Relaxed structures from a DFT study of these cases:
- MoOCl4 adsorbed on a full inhibitor layer of aniline (bound by aniline → C6H6N* + ½ H2; 4.5 per nm²) on bare TiN(100)
- the reaction [C6H6N]* + MoOCl4 → Cl* + [C6H6N]MoOCl3 at a full inhibitor layer of aniline (bound by aniline → C6H6N* + ½ H2; 4.5 per nm²) on bare TiN(100)
- the reaction MoOCl4 → MoOCl3* + Cl* at a full inhibitor layer of aniline (bound by aniline → C6H6N* + ½ H2; 4.5 per nm²) on bare TiN(100)
- MoOCl4 adsorbed on a full inhibitor layer of aniline (bound by aniline → C6H6N* + ½ H2; 4.5 per nm²), less one molecule per cell, on bare TiN(100)
- the reaction MoOCl4 → MoOCl3* + Cl* at a full inhibitor layer of aniline (bound by aniline → C6H6N* + ½ H2; 4.5 per nm²), less one molecule per cell, on bare TiN(100)

They can include metastable forms and reference structures, such as a clean host or a free molecule. Learned potentials proposed many of the starting structures, and made any amorphous part.

A slab (C48Cl4H48MoN88OTi80, net moment 0.8 μB), relaxed in r2SCAN+rVV10 with the first 80 atoms held:
270
Lattice="13.3585 0 0 0 13.3585 0 0 0 27.5" pbc="T T F"
N 0 0 6
N 6.679 0 6
Ti 4.676 0.668 6
Ti 11.355 0.668 6
N 2.672 1.336 6
N 9.351 1.336 6
Ti 0.668 2.004 6
Ti 7.347 2.004 6
N 5.343 2.672 6
N 12.023 2.672 6
Ti 3.34 3.34 6
Ti 10.019 3.34 6
N 1.336 4.008 6
N 8.015 4.008 6
Ti 6.011 4.676 6
Ti 12.691 4.676 6
N 4.008 5.343 6
N 10.687 5.343 6
Ti 2.004 6.011 6
Ti 8.683 6.011 6
N 0 6.679 6
N 6.679 6.679 6
Ti 4.676 7.347 6
Ti 11.355 7.347 6
N 2.672 8.015 6
N 9.351 8.015 6
Ti 0.668 8.683 6
Ti 7.347 8.683 6
N 5.343 9.351 6
N 12.023 9.351 6
Ti 3.34 10.019 6
Ti 10.019 10.019 6
N 1.336 10.687 6
N 8.015 10.687 6
Ti 6.011 11.355 6
Ti 12.691 11.355 6
N 4.008 12.023 6
N 10.687 12.023 6
Ti 2.004 12.691 6
Ti 8.683 12.691 6
Ti 0 0 8.112
Ti 6.679 0 8.112
N 4.676 0.668 8.112
N 11.355 0.668 8.112
Ti 2.672 1.336 8.112
Ti 9.351 1.336 8.112
N 0.668 2.004 8.112
N 7.347 2.004 8.112
Ti 5.343 2.672 8.112
Ti 12.023 2.672 8.112
N 3.34 3.34 8.112
N 10.019 3.34 8.112
Ti 1.336 4.008 8.112
Ti 8.015 4.008 8.112
N 6.011 4.676 8.112
N 12.691 4.676 8.112
Ti 4.008 5.343 8.112
Ti 10.687 5.343 8.112
N 2.004 6.011 8.112
N 8.683 6.011 8.112
Ti 0 6.679 8.112
Ti 6.679 6.679 8.112
N 4.676 7.347 8.112
N 11.355 7.347 8.112
Ti 2.672 8.015 8.112
Ti 9.351 8.015 8.112
N 0.668 8.683 8.112
N 7.347 8.683 8.112
Ti 5.343 9.351 8.112
Ti 12.023 9.351 8.112
N 3.34 10.019 8.112
N 10.019 10.019 8.112
Ti 1.336 10.687 8.112
Ti 8.015 10.687 8.112
N 6.011 11.355 8.112
N 12.691 11.355 8.112
Ti 4.008 12.023 8.112
Ti 10.687 12.023 8.112
N 2.004 12.691 8.112
N 8.683 12.691 8.112
N 6.671 0.007 10.247
Ti 4.674 0.658 10.221
Ti 11.377 0.651 10.224
N 9.355 1.329 10.237
Ti 0.681 1.996 10.241
Ti 7.344 1.992 10.224
N 12.016 2.676 10.238
Ti 3.314 3.362 10.238
Ti 9.98 3.354 10.222
Ti 6.047 4.686 10.24
Ti 12.726 4.689 10.215
N 10.68 5.345 10.241
Ti 1.981 6 10.236
Ti 8.63 6.006 10.223
Ti 4.712 7.309 10.246
Ti 11.377 7.334 10.214
N 2.689 8.004 10.242
N 9.357 8.011 10.24
Ti 0.678 8.675 10.226
Ti 7.35 8.688 10.225
N 5.339 9.355 10.245
N 12.021 9.359 10.243
Ti 3.312 10.033 10.222
Ti 9.992 10.037 10.216
N 8.02 10.684 10.244
Ti 6.059 11.374 10.218
Ti 12.743 11.365 10.226
N 4.005 12.023 10.248
N 10.691 12.022 10.245
Ti 1.965 12.698 10.235
Ti 8.645 12.687 10.212
N 13.357 0.006 10.262
N 2.675 1.337 10.257
N 5.336 2.678 10.255
N 1.333 4.002 10.259
N 8.01 3.999 10.257
N 4.011 5.34 10.259
N 0.001 6.685 10.254
N 6.679 6.686 10.266
N 1.342 10.682 10.256
Ti 9.335 1.329 12.238
Ti 5.353 2.647 12.247
Ti 12.011 2.66 12.214
Ti 10.679 5.354 12.231
Ti 2.682 8.009 12.231
Ti 9.353 8.039 12.227
Ti 12.031 9.349 12.228
Ti 5.362 9.355 12.224
Ti 3.997 12.029 12.24
Ti 10.684 12.023 12.23
N 4.658 0.664 12.294
N 11.33 0.668 12.336
Ti 2.68 1.374 12.346
N 0.648 2.015 12.345
N 7.342 1.979 12.309
N 3.347 3.338 12.312
N 10.023 3.344 12.333
N 6.022 4.658 12.317
N 12.647 4.685 12.303
Ti 4.029 5.311 12.343
N 2.009 6.023 12.319
N 8.698 6.01 12.309
N 11.318 7.35 12.311
N 0.684 8.681 12.306
N 7.355 8.714 12.313
N 3.371 10.007 12.327
N 10.042 10.013 12.333
N 12.686 11.35 12.345
N 6.006 11.364 12.315
N 2.019 12.678 12.321
N 8.695 12.706 12.297
N 4.7 7.359 12.387
Ti 1.285 4.02 12.516
Ti 8.023 3.975 12.514
Ti 13.313 6.711 12.522
Ti 8.055 10.694 12.534
Ti 13.332 13.327 12.544
Ti 6.644 13.354 12.522
Ti 6.696 6.719 12.605
Ti 1.378 10.652 12.551
H 9.954 2.012 14.225
N 1.219 4.24 14.441
N 8.152 10.89 14.45
N 0.004 0.019 14.498
N 6.541 0.105 14.48
N 7.933 3.782 14.503
H 1.841 5.041 14.54
H 11.379 5.013 14.516
H 7.951 6.101 14.492
N 7.115 6.686 14.508
N 13.179 7.022 14.456
H 2.917 8.206 14.485
N 1.466 10.546 14.493
H 4.988 11.252 14.456
H 9.45 8.558 14.6
H 0.673 0.751 14.738
H 11.649 11.312 14.731
H 7.76 11.808 14.668
H 7.065 0.917 14.804
Cl 2.814 1.41 14.829
Cl 4.147 5.174 14.835
H 0.486 7.729 14.761
H 1.082 11.425 14.837
H 7.153 4.31 14.89
H 12.608 2.514 15.087
C 9.412 1.957 15.166
C 11.484 5.575 15.444
C 2.494 8.527 15.438
C 5.091 11.736 15.423
C 8.425 2.922 15.454
C 12.433 6.607 15.53
H 5.482 8.587 15.512
C 5.878 12.89 15.549
C 9.223 9.028 15.556
C 1.785 9.738 15.556
C 8.563 10.26 15.593
O 5.381 2.61 15.667
C 0.833 3.855 15.689
C 12.013 11.721 15.671
C 12.928 12.787 15.663
C 6.841 6.952 15.836
H 10.604 0.32 15.853
C 13.147 2.949 15.926
C 9.863 1.06 16.126
Mo 3.934 3.117 16.313
C 5.973 7.963 16.253
H 3.418 6.884 16.436
H 3.974 10.225 16.419
H 10.179 4.254 16.499
H 8.255 5.49 16.51
C 4.539 11.134 16.541
C 10.847 5.1 16.582
C 2.814 7.77 16.557
H 2.157 5.251 16.662
H 10.034 7.409 16.656
C 9.566 8.375 16.72
C 6.056 0.05 16.842
C 7.977 2.974 16.796
C 1.482 4.419 16.815
C 7.511 6.208 16.824
C 12.653 7.182 16.799
H 10.936 10.31 16.842
H 0.862 0.608 16.918
H 13.351 8.004 16.88
C 1.442 10.136 16.864
C 8.314 10.835 16.854
C 11.6 11.157 16.865
H 7.821 11.797 16.901
C 0.081 13.218 16.904
H 6.66 0.934 16.958
H 0.951 11.086 16.993
H 7.214 3.692 17.068
C 12.751 2.665 17.218
C 9.406 1.13 17.435
H 11.903 2.013 17.374
C 5.778 8.194 17.606
C 8.484 2.123 17.762
C 11.116 5.643 17.831
C 2.443 8.175 17.831
C 4.728 11.658 17.813
C 12.025 6.694 17.928
H 5.129 9 17.915
Cl 3.244 1.666 17.963
Cl 4.574 4.591 17.986
C 9.289 8.937 17.962
C 1.761 9.379 17.973
C 8.662 10.176 18.018
C 5.496 12.806 17.952
C 1.092 4.091 18.111
C 12.04 11.658 18.087
C 12.971 12.69 18.096
H 9.77 0.431 18.177
C 7.278 6.415 18.167
C 0.05 3.208 18.321
C 6.402 7.414 18.571
H 10.634 5.239 18.714
H 2.717 7.572 18.689
H 4.28 11.177 18.674
H 8.11 2.207 18.777
H 1.612 4.547 18.945
H 7.802 5.81 18.9
H 12.247 7.142 18.89
H 9.548 8.4 18.866
H 5.657 13.246 18.93
H 1.475 9.742 18.955
H 8.434 10.635 18.974
H 11.681 11.218 19.01
H 0.012 13.07 19.03
H 13.087 2.958 19.324
H 6.223 7.602 19.623

A slab (C48H48N88Ti80), relaxed in r2SCAN+rVV10 with the first 80 atoms held:
264
Lattice="13.3585 0 0 0 13.3585 0 0 0 27.5" pbc="T T F"
N 0 0 6
N 6.679 0 6
Ti 4.676 0.668 6
Ti 11.355 0.668 6
N 2.672 1.336 6
N 9.351 1.336 6
Ti 0.668 2.004 6
Ti 7.347 2.004 6
N 5.343 2.672 6
N 12.023 2.672 6
Ti 3.34 3.34 6
Ti 10.019 3.34 6
N 1.336 4.008 6
N 8.015 4.008 6
Ti 6.011 4.676 6
Ti 12.691 4.676 6
N 4.008 5.343 6
N 10.687 5.343 6
Ti 2.004 6.011 6
Ti 8.683 6.011 6
N 0 6.679 6
N 6.679 6.679 6
Ti 4.676 7.347 6
Ti 11.355 7.347 6
N 2.672 8.015 6
N 9.351 8.015 6
Ti 0.668 8.683 6
Ti 7.347 8.683 6
N 5.343 9.351 6
N 12.023 9.351 6
Ti 3.34 10.019 6
Ti 10.019 10.019 6
N 1.336 10.687 6
N 8.015 10.687 6
Ti 6.011 11.355 6
Ti 12.691 11.355 6
N 4.008 12.023 6
N 10.687 12.023 6
Ti 2.004 12.691 6
Ti 8.683 12.691 6
Ti 0 0 8.112
Ti 6.679 0 8.112
N 4.676 0.668 8.112
N 11.355 0.668 8.112
Ti 2.672 1.336 8.112
Ti 9.351 1.336 8.112
N 0.668 2.004 8.112
N 7.347 2.004 8.112
Ti 5.343 2.672 8.112
Ti 12.023 2.672 8.112
N 3.34 3.34 8.112
N 10.019 3.34 8.112
Ti 1.336 4.008 8.112
Ti 8.015 4.008 8.112
N 6.011 4.676 8.112
N 12.691 4.676 8.112
Ti 4.008 5.343 8.112
Ti 10.687 5.343 8.112
N 2.004 6.011 8.112
N 8.683 6.011 8.112
Ti 0 6.679 8.112
Ti 6.679 6.679 8.112
N 4.676 7.347 8.112
N 11.355 7.347 8.112
Ti 2.672 8.015 8.112
Ti 9.351 8.015 8.112
N 0.668 8.683 8.112
N 7.347 8.683 8.112
Ti 5.343 9.351 8.112
Ti 12.023 9.351 8.112
N 3.34 10.019 8.112
N 10.019 10.019 8.112
Ti 1.336 10.687 8.112
Ti 8.015 10.687 8.112
N 6.011 11.355 8.112
N 12.691 11.355 8.112
Ti 4.008 12.023 8.112
Ti 10.687 12.023 8.112
N 2.004 12.691 8.112
N 8.683 12.691 8.112
Ti 4.705 0.648 10.219
Ti 11.375 0.65 10.225
N 2.679 1.334 10.237
N 9.358 1.33 10.248
Ti 0.662 1.998 10.227
Ti 7.356 2.002 10.22
N 5.34 2.682 10.239
N 12.014 2.678 10.249
Ti 3.308 3.365 10.219
Ti 9.989 3.359 10.232
Ti 6.06 4.69 10.218
Ti 12.737 4.679 10.236
N 4.008 5.345 10.239
N 10.691 5.341 10.243
Ti 1.96 6.005 10.225
Ti 8.649 6.008 10.229
Ti 4.704 7.331 10.217
Ti 11.387 7.323 10.226
N 2.679 8.01 10.242
N 9.362 8.01 10.246
Ti 0.667 8.676 10.227
Ti 7.351 8.682 10.221
N 5.336 9.361 10.24
N 12.016 9.358 10.244
Ti 3.304 10.043 10.231
Ti 9.988 10.038 10.234
Ti 6.054 11.367 10.22
Ti 12.736 11.365 10.23
N 4.006 12.024 10.239
N 10.684 12.023 10.247
Ti 1.962 12.686 10.219
Ti 8.638 12.689 10.228
N 6.678 0.007 10.254
N 13.354 0.003 10.258
N 1.336 4.001 10.269
N 8.019 4.006 10.256
N 0 6.679 10.259
N 6.682 6.687 10.253
N 1.335 10.681 10.256
N 8.017 10.684 10.255
Ti 9.34 1.345 12.244
Ti 2.668 1.352 12.212
Ti 5.36 2.671 12.216
Ti 12.03 2.657 12.236
Ti 4.015 5.344 12.227
Ti 10.698 5.337 12.245
Ti 2.672 8.025 12.222
Ti 9.352 8.026 12.23
Ti 5.351 9.347 12.222
Ti 12.035 9.342 12.227
Ti 4.004 12.018 12.238
Ti 10.675 12.027 12.238
N 4.665 0.69 12.305
N 11.329 0.668 12.337
N 0.659 1.989 12.303
N 7.349 1.999 12.297
N 3.374 3.341 12.316
N 5.996 4.685 12.328
N 2.021 6.022 12.344
N 8.701 6.024 12.34
N 4.664 7.362 12.325
N 11.345 7.356 12.333
N 0.672 8.665 12.294
N 7.354 8.675 12.29
N 5.985 11.36 12.32
N 2.021 12.705 12.319
N 10.026 3.34 12.356
N 12.696 4.659 12.382
N 3.342 10.019 12.359
N 10.023 10.023 12.366
N 12.682 11.355 12.352
N 8.685 12.705 12.35
Ti 6.64 0.015 12.526
Ti 8.028 4.005 12.52
Ti 6.656 6.697 12.505
Ti 13.345 6.677 12.549
Ti 8.015 10.676 12.52
Ti 13.334 13.351 12.526
Ti 1.345 3.984 12.555
Ti 1.357 10.672 12.55
H 3.844 13.071 14.21
H 10.739 5.959 14.371
H 4.038 6.19 14.388
N 6.518 0.076 14.5
N 13.345 0.128 14.495
H 9.894 2.189 14.528
N 1.73 3.646 14.484
N 7.82 3.886 14.474
N 6.658 6.806 14.484
N 13.31 6.799 14.519
N 1.189 10.524 14.492
N 7.743 10.582 14.465
H 2.741 3.652 14.592
H 11.169 11.848 14.578
H 9.909 9.02 14.656
H 3.641 9.471 14.716
H 7.005 11.237 14.716
H 0.686 0.804 14.795
H 7.118 4.556 14.778
H 7.542 7.168 14.842
H 0.308 10.962 14.753
H 7.41 0.329 14.924
H 0.798 7.226 14.892
H 12.472 3.453 15.044
C 4.229 12.938 15.215
C 9.263 2.172 15.416
C 11.198 5.9 15.356
C 4.511 6.051 15.358
C 8.169 3.055 15.504
C 5.854 6.442 15.534
C 11.602 12.12 15.54
C 5.589 13.183 15.486
C 12.499 6.402 15.553
C 9.299 9.067 15.556
C 3.041 9.404 15.617
C 1.732 9.921 15.604
C 8.141 9.868 15.563
C 12.736 12.954 15.604
C 1.165 3.292 15.69
C 13.133 3.23 15.878
H 2.284 12.485 15.958
H 9.408 5.117 16.211
C 3.316 12.672 16.225
H 2.677 5.442 16.265
H 10.533 0.788 16.429
C 10.408 5.479 16.413
C 3.719 5.684 16.434
C 9.663 1.421 16.514
H 10.081 11.073 16.611
H 3.065 2.977 16.66
C 7.473 3.104 16.731
H 10.735 8.007 16.725
C 9.788 8.523 16.737
C 10.982 11.66 16.694
C 1.989 2.995 16.797
H 6.613 3.76 16.814
H 4.621 8.556 16.782
C 3.6 8.919 16.79
C 0.994 9.87 16.805
C 7.433 9.983 16.779
H 13.334 10.243 16.812
H 6.519 10.567 16.796
C 5.977 13.137 16.841
C 6.353 6.444 16.854
C 12.945 6.494 16.89
C 13.239 13.244 16.889
H 0.752 0.522 16.968
H 7.38 6.758 17.02
C 12.603 2.977 17.131
H 0.577 6.896 17.08
H 7.019 13.305 17.085
H 11.53 2.951 17.252
C 3.719 12.635 17.552
C 8.995 1.518 17.728
C 10.877 5.558 17.717
C 4.239 5.661 17.723
C 7.891 2.365 17.822
C 5.061 12.873 17.845
C 5.56 6.057 17.92
C 12.149 6.081 17.943
C 9.109 8.689 17.937
C 7.913 9.407 17.941
C 11.49 11.969 17.949
C 2.872 8.907 17.975
C 1.562 9.378 17.967
C 12.632 12.761 18.032
C 1.448 2.776 18.053
C 0.07 2.787 18.235
H 3.004 12.413 18.335
H 10.258 5.223 18.541
H 9.331 0.94 18.58
H 3.614 5.366 18.556
H 7.339 2.441 18.752
H 9.508 8.264 18.85
H 10.997 11.598 18.839
H 2.112 2.58 18.888
H 5.982 6.066 18.92
H 3.32 8.529 18.885
H 0.97 9.364 18.877
H 7.352 9.53 18.861
H 5.405 12.841 18.874
H 12.534 6.156 18.954
H 13.051 13.019 18.999
H 12.997 2.618 19.214

A slab (C48Cl4H48MoN88OTi80), relaxed in r2SCAN+rVV10 with the first 80 atoms held:
270
Lattice="13.3585 0 0 0 13.3585 0 0 0 27.5" pbc="T T F"
N 0 0 6
N 6.679 0 6
Ti 4.676 0.668 6
Ti 11.355 0.668 6
N 2.672 1.336 6
N 9.351 1.336 6
Ti 0.668 2.004 6
Ti 7.347 2.004 6
N 5.343 2.672 6
N 12.023 2.672 6
Ti 3.34 3.34 6
Ti 10.019 3.34 6
N 1.336 4.008 6
N 8.015 4.008 6
Ti 6.011 4.676 6
Ti 12.691 4.676 6
N 4.008 5.343 6
N 10.687 5.343 6
Ti 2.004 6.011 6
Ti 8.683 6.011 6
N 0 6.679 6
N 6.679 6.679 6
Ti 4.676 7.347 6
Ti 11.355 7.347 6
N 2.672 8.015 6
N 9.351 8.015 6
Ti 0.668 8.683 6
Ti 7.347 8.683 6
N 5.343 9.351 6
N 12.023 9.351 6
Ti 3.34 10.019 6
Ti 10.019 10.019 6
N 1.336 10.687 6
N 8.015 10.687 6
Ti 6.011 11.355 6
Ti 12.691 11.355 6
N 4.008 12.023 6
N 10.687 12.023 6
Ti 2.004 12.691 6
Ti 8.683 12.691 6
Ti 0 0 8.112
Ti 6.679 0 8.112
N 4.676 0.668 8.112
N 11.355 0.668 8.112
Ti 2.672 1.336 8.112
Ti 9.351 1.336 8.112
N 0.668 2.004 8.112
N 7.347 2.004 8.112
Ti 5.343 2.672 8.112
Ti 12.023 2.672 8.112
N 3.34 3.34 8.112
N 10.019 3.34 8.112
Ti 1.336 4.008 8.112
Ti 8.015 4.008 8.112
N 6.011 4.676 8.112
N 12.691 4.676 8.112
Ti 4.008 5.343 8.112
Ti 10.687 5.343 8.112
N 2.004 6.011 8.112
N 8.683 6.011 8.112
Ti 0 6.679 8.112
Ti 6.679 6.679 8.112
N 4.676 7.347 8.112
N 11.355 7.347 8.112
Ti 2.672 8.015 8.112
Ti 9.351 8.015 8.112
N 0.668 8.683 8.112
N 7.347 8.683 8.112
Ti 5.343 9.351 8.112
Ti 12.023 9.351 8.112
N 3.34 10.019 8.112
N 10.019 10.019 8.112
Ti 1.336 10.687 8.112
Ti 8.015 10.687 8.112
N 6.011 11.355 8.112
N 12.691 11.355 8.112
Ti 4.008 12.023 8.112
Ti 10.687 12.023 8.112
N 2.004 12.691 8.112
N 8.683 12.691 8.112
Ti 4.702 0.646 10.208
Ti 11.393 0.671 10.212
N 2.668 1.334 10.241
N 9.359 1.33 10.234
Ti 0.631 1.991 10.218
Ti 7.346 2.016 10.21
N 5.342 2.677 10.237
Ti 3.346 3.355 10.236
Ti 10.025 3.364 10.224
N 1.332 4.004 10.24
N 8.024 4.007 10.247
Ti 6.048 4.692 10.223
Ti 12.685 4.689 10.241
N 4.004 5.347 10.242
Ti 1.959 6.031 10.221
Ti 8.661 6.003 10.247
N 0 6.681 10.247
Ti 4.711 7.323 10.227
Ti 11.394 7.333 10.236
N 2.677 8.013 10.246
Ti 0.648 8.68 10.239
Ti 7.353 8.696 10.25
N 5.338 9.355 10.246
N 12.02 9.35 10.246
Ti 3.312 10.026 10.225
Ti 10.018 10.011 10.235
Ti 12.73 11.344 10.23
Ti 6.043 11.362 10.223
N 4.002 12.02 10.246
N 10.687 12.023 10.244
Ti 1.958 12.681 10.216
Ti 8.639 12.668 10.214
N 6.679 0.006 10.255
N 12.017 2.681 10.263
N 10.682 5.353 10.264
N 6.689 6.688 10.263
N 9.359 8.006 10.257
N 1.34 10.675 10.257
N 8.019 10.68 10.257
N 13.355 13.353 10.256
Ti 2.669 1.343 12.214
Ti 9.352 1.334 12.206
Ti 5.332 2.666 12.228
Ti 1.346 4.013 12.227
Ti 4.002 5.346 12.246
Ti 2.672 8.006 12.233
Ti 5.348 9.344 12.238
Ti 4.005 12.033 12.238
Ti 10.688 12.011 12.223
N 11.33 0.65 12.291
N 4.626 0.666 12.295
N 0.68 2 12.331
N 7.363 2.007 12.268
N 10.015 3.33 12.288
N 6.009 4.668 12.307
N 12.703 4.682 12.322
N 8.682 6.019 12.324
N 11.351 7.34 12.288
Ti 9.345 8.036 12.26
N 0.697 8.66 12.321
N 3.36 10.008 12.342
N 10.03 10.023 12.322
N 5.985 11.367 12.33
N 12.683 11.36 12.313
N 2.013 12.703 12.317
N 8.699 12.709 12.316
N 3.339 3.335 12.395
Ti 10.704 5.351 12.367
N 2.015 6.01 12.359
N 4.668 7.347 12.351
N 7.355 8.697 12.374
Ti 12.029 9.319 12.427
Ti 6.64 0.041 12.504
Ti 12.017 2.659 12.455
Ti 8.028 3.971 12.547
Ti 6.668 6.656 12.523
Ti 1.384 10.679 12.519
Ti 7.997 10.734 12.525
Ti 13.334 13.336 12.523
Ti 0.028 6.641 12.756
H 4.685 4.84 14.254
N 6.469 0.545 14.397
N 12.143 9.133 14.388
N 13.234 0.01 14.493
H 9.31 1.516 14.498
N 8.011 3.876 14.475
N 6.672 6.609 14.527
H 9.475 9.034 14.489
N 1.389 10.782 14.463
N 8.05 11.05 14.47
H 7.043 1.348 14.634
O 0.009 6.499 14.555
H 2.675 8.434 14.634
H 11.504 11.31 14.618
H 4.913 11.743 14.604
Cl 11.89 2.628 14.693
H 6.156 9.168 14.712
H 13.104 9.271 14.685
H 0.942 11.679 14.682
H 8.667 11.832 14.674
H 0.403 0.838 14.766
H 7.634 4.783 14.758
Cl 10.633 5.542 14.825
H 1.988 2.452 14.914
H 0.868 4.355 14.923
H 7.449 7.135 14.919
C 4.816 5.225 15.261
C 9.992 8.566 15.325
C 11.396 8.639 15.389
C 5.743 0.165 15.495
C 9.021 1.906 15.472
C 5.894 6.083 15.533
C 11.61 11.878 15.537
C 4.944 12.371 15.493
C 8.393 3.152 15.578
C 2.434 8.904 15.587
C 6.463 9.641 15.642
C 1.743 10.128 15.611
C 7.444 10.642 15.629
C 12.475 12.98 15.58
N 0.532 4.374 15.893
C 1.814 2.346 15.985
H 3.252 4.003 16
H 2.919 0.521 16.165
C 4.041 4.682 16.267
Mo 12.708 5.839 16.253
H 8.191 8.224 16.395
C 9.267 8.159 16.43
H 9.868 0.223 16.452
C 9.351 1.161 16.586
C 1.05 3.335 16.634
C 12.027 8.239 16.6
C 5.848 0.894 16.698
C 2.342 1.278 16.681
H 6.417 1.815 16.706
H 3.347 7.334 16.706
H 13.07 8.505 16.735
H 10.368 10.539 16.652
H 3.864 10.958 16.663
C 11.014 11.402 16.701
C 4.393 11.896 16.67
C 12.598 0.292 16.814
C 2.839 8.289 16.755
H 5.136 8.476 16.818
C 5.911 9.22 16.837
H 13.164 1.205 16.855
C 8.149 3.629 16.878
C 6.17 6.304 16.9
C 1.415 10.667 16.873
C 7.797 11.225 16.862
H 0.854 11.594 16.92
H 8.493 12.052 16.866
H 7.697 4.603 16.994
H 7.031 6.899 17.171
Cl 11.343 4.539 17.625
C 4.291 4.962 17.603
C 9.881 7.76 17.61
C 11.266 7.821 17.699
C 5.297 0.41 17.867
C 9.064 1.631 17.861
C 5.381 5.772 17.905
C 11.229 12.015 17.927
C 4.59 12.569 17.867
C 8.467 2.879 17.996
C 0.847 3.221 18.019
Cl 0.739 6.414 18.001
C 2.574 8.874 17.991
C 1.835 10.051 18.039
C 12.01 13.166 17.966
C 2.113 1.168 18.052
C 6.334 9.736 18.054
C 7.273 10.761 18.053
H 3.664 4.539 18.378
H 0.273 3.967 18.539
H 9.288 7.442 18.458
H 2.499 0.317 18.592
H 11.767 7.592 18.629
H 9.328 1.04 18.73
C 1.382 2.145 18.709
H 5.43 0.971 18.785
H 10.767 11.617 18.823
H 4.203 12.149 18.788
H 12.153 0.35 18.894
H 5.636 5.983 18.938
H 2.897 8.383 18.901
H 8.261 3.285 18.98
H 5.894 9.382 18.979
H 1.582 10.498 18.994
H 7.581 11.227 18.982
H 1.209 2.068 19.776
